Relaxed crystal structures

Bi2InO6 (P42/mnm), relaxed in r2SCAN+rVV10:
{"group": "P4_2/mnm", "cell": {"a": 4.954, "c": 10.177}, "sites": [["In", "2a", 0, 0, 0], ["Bi", "4e", 0, 0, 0.3332], ["O", "4f", 0.3073, 0.3073, 0], ["O", "8j", 0.3063, 0.3063, 0.3321]]}

Ba2PbBiO6 (R-3), relaxed in r2SCAN+rVV10:
{"group": "R-3", "cell": {"a": 6.114, "c": 14.833}, "sites": [["Ba", "6c", 0, 0, 0.2502], ["Pb", "3a", 0, 0, 0], ["Bi", "3b", 0, 0, 0.5], ["O", "18f", 0.5472, -0.0026, 0.2497]]}

Ba4Bi3SnO12 (R-3), relaxed in r2SCAN+rVV10:
{"group": "R-3", "cell": {"a": 6.084, "c": 29.602}, "sites": [["Ba", "6c", 0, 0, 0.1234], ["Ba", "6c", 0, 0, 0.3742], ["Sn", "3a", 0, 0, 0], ["Bi", "3b", 0, 0, 0.5], ["Bi", "6c", 0, 0, 0.252], ["O", "18f", 0.3189, 0.2042, 0.0399], ["O", "18f", 0.5419, 0.5497, 0.1253]]}

Ba4PbBi3O12 (R-3), relaxed in r2SCAN+rVV10:
{"group": "R-3", "cell": {"a": 6.139, "c": 29.796}, "sites": [["Ba", "6c", 0, 0, 0.124], ["Ba", "6c", 0, 0, 0.374], ["Pb", "3a", 0, 0, 0], ["Bi", "3b", 0, 0, 0.5], ["Bi", "6c", 0, 0, 0.2504], ["O", "18f", 0.3374, 0.2187, 0.0414], ["O", "18f", 0.5565, 0.5499, 0.1236]]}

Ba4Bi3ThO12 (R-3), no spin, relaxed in r2SCAN+rVV10:
{"group": "R-3", "cell": {"a": 6.232, "c": 30.108}, "sites": [["Ba", "6c", 0, 0, 0.1287], ["Ba", "6c", 0, 0, 0.378], ["Th", "3a", 0, 0, 0], ["Bi", "3b", 0, 0, 0.5], ["Bi", "6c", 0, 0, 0.25], ["O", "18f", 0.344, 0.2358, 0.0416], ["O", "18f", 0.5648, 0.561, 0.124]]}

Ba4Bi3TeO12 (R-3), relaxed in r2SCAN+rVV10:
{"group": "R-3", "cell": {"a": 6.194, "c": 29.602}, "sites": [["Ba", "6c", 0, 0, 0.1224], ["Ba", "6c", 0, 0, 0.375], ["Te", "3a", 0, 0, 0], ["Bi", "3b", 0, 0, 0.5], ["Bi", "6c", 0, 0, 0.2498], ["O", "18f", 0.2858, 0.2097, 0.0377], ["O", "18f", 0.558, 0.5594, 0.1227]]}

Ba2Sr2Bi3SnO12 (R-3), relaxed in r2SCAN+rVV10:
{"group": "R-3", "cell": {"a": 6.039, "c": 29.173}, "sites": [["Ba", "6c", 0, 0, 0.1236], ["Sr", "6c", 0, 0, 0.3764], ["Sn", "3a", 0, 0, 0], ["Bi", "3b", 0, 0, 0.5], ["Bi", "6c", 0, 0, 0.2543], ["O", "18f", 0.3158, 0.2402, 0.0395], ["O", "18f", 0.5462, 0.5561, 0.1241]]}

Ba8Bi7NiO24 (R-3), relaxed in r2SCAN:
{"group": "R-3", "cell": {"a": 12.167, "c": 14.828}, "sites": [["Ba", "6c", 0, 0, 0.2422], ["Ba", "18f", 0.684, 0.8423, 0.08], ["Ni", "3a", 0, 0, 0], ["Bi", "3b", 0, 0, 0.5], ["Bi", "9d", 0.5, 0, 0.5], ["Bi", "9e", 0.5, 0, 0], ["O", "18f", 0.1661, 0.0902, 0.0825], ["O", "18f", 0.9898, 0.2252, 0.2552], ["O", "18f", 1.004, 0.7325, 0.2408], ["O", "18f", 0.8387, 0.9526, 0.4169]]}

Ba8Pb3Bi4PtO24 (R-3), relaxed in r2SCAN+rVV10:
{"group": "R-3", "cell": {"a": 12.141, "c": 14.72}, "sites": [["Ba", "6c", 0, 0, 0.2456], ["Ba", "18f", 0.6754, 0.8372, 0.082], ["Pt", "3a", 0, 0, 0], ["Bi", "3b", 0, 0, 0.5], ["Bi", "9d", 0.5, 0, 0.5], ["Pb", "9e", 0.5, 0, 0], ["O", "18f", 0.16, 0.0977, 0.08], ["O", "18f", 0.9966, 0.2269, 0.254], ["O", "18f", 1.0049, 0.7309, 0.2455], ["O", "18f", 0.8376, 0.9493, 0.4173]]}

Ba4Bi3SiO12 (R-3), relaxed in r2SCAN:
{"group": "R-3", "cell": {"a": 5.955, "c": 29.212}, "sites": [["Ba", "6c", 0, 0, 0.1202], ["Ba", "6c", 0, 0, 0.373], ["Si", "3a", 0, 0, 0], ["Bi", "3b", 0, 0, 0.5], ["Bi", "6c", 0, 0, 0.256], ["O", "18f", 0.2905, 0.1555, 0.0367], ["O", "18f", 0.51, 0.5152, 0.1242]]}

Ba2Sr2Bi3SnO12 (R3), relaxed in r2SCAN+rVV10:
{"group": "R3", "cell": {"a": 6.041, "c": 29.269}, "sites": [["Sr", "3a", 0, 0, 0.121], ["Ba", "3a", 0, 0, 0.3794], ["Sr", "3a", 0, 0, 0.6283], ["Ba", "3a", 0, 0, 0.8812], ["Sn", "3a", 0, 0, 0.0044], ["Bi", "3a", 0, 0, 0.5058], ["Bi", "3a", 0, 0, 0.2573], ["Bi", "3a", 0, 0, 0.7533], ["O", "9b", 0.3132, 0.2134, 0.0456], ["O", "9b", 0.5784, 0.5933, 0.1324], ["O", "9b", 0.4517, 0.4355, 0.884], ["O", "9b", 0.6798, 0.7668, 0.965]]}

Ba4Bi3CdO12 (R-3c), relaxed in r2SCAN:
{"group": "R-3c", "cell": {"a": 12.197, "c": 14.801}, "sites": [["Ba", "6a", 0, 0, 0.25], ["Ba", "18e", 0.4983, 0, 0.25], ["Cd", "6b", 0, 0, 0], ["Bi", "18d", 0.5, 0, 0], ["O", "36f", 0.1745, 0.1088, 0.0859], ["O", "18e", 0.2269, 0, 0.25], ["O", "18e", 0.7274, 0, 0.25]]}

Ba4Bi3HgO12 (R-3c), relaxed in r2SCAN+rVV10:
{"group": "R-3c", "cell": {"a": 12.218, "c": 14.764}, "sites": [["Ba", "6a", 0, 0, 0.25], ["Ba", "18e", 0.4986, 0, 0.25], ["Hg", "6b", 0, 0, 0], ["Bi", "18d", 0.5, 0, 0], ["O", "36f", 0.1759, 0.1116, 0.0857], ["O", "18e", 0.2245, 0, 0.25], ["O", "18e", 0.7257, 0, 0.25]]}

Ba4Bi3HgO12 (R-3c), relaxed in PBEsol:
{"group": "R-3c", "cell": {"a": 12.23, "c": 14.719}, "sites": [["Ba", "6a", 0, 0, 0.25], ["Ba", "18e", 0.4982, 0, 0.25], ["Hg", "6b", 0, 0, 0], ["Bi", "18d", 0.5, 0, 0], ["O", "36f", 0.1757, 0.1154, 0.0848], ["O", "18e", 0.2199, 0, 0.25], ["O", "18e", 0.7215, 0, 0.25]]}

Ba4Bi3HgO12 (R-3), relaxed in r2SCAN+rVV10:
{"group": "R-3", "cell": {"a": 6.092, "c": 29.69}, "sites": [["Ba", "6c", 0, 0, 0.1212], ["Ba", "6c", 0, 0, 0.3714], ["Hg", "3a", 0, 0, 0], ["Bi", "3b", 0, 0, 0.5], ["Bi", "6c", 0, 0, 0.2496], ["O", "18f", 0.3442, 0.2274, 0.0454], ["O", "18f", 0.546, 0.5418, 0.1268]]}

Ba4Bi3HgO12 (P4/m), relaxed in r2SCAN+rVV10:
{"group": "P4/m", "cell": {"a": 8.548, "c": 8.702}, "sites": [["Ba", "8l", 0.2493, 0.2489, 0.2411], ["Hg", "2e", 0, 0.5, 0], ["Bi", "1a", 0, 0, 0], ["Bi", "1c", 0.5, 0.5, 0], ["Bi", "1b", 0, 0, 0.5], ["Bi", "1d", 0.5, 0.5, 0.5], ["Bi", "2f", 0, 0.5, 0.5], ["O", "4j", 0.2421, 0.0432, 0], ["O", "4j", 0.736, 0.5504, 0], ["O", "4k", 0.2539, 0.9607, 0.5], ["O", "4k", 0.7442, 0.4548, 0.5], ["O", "2g", 0, 0, 0.2473], ["O", "2h", 0.5, 0.5, 0.2554], ["O", "4i", 0, 0.5, 0.2631]]}
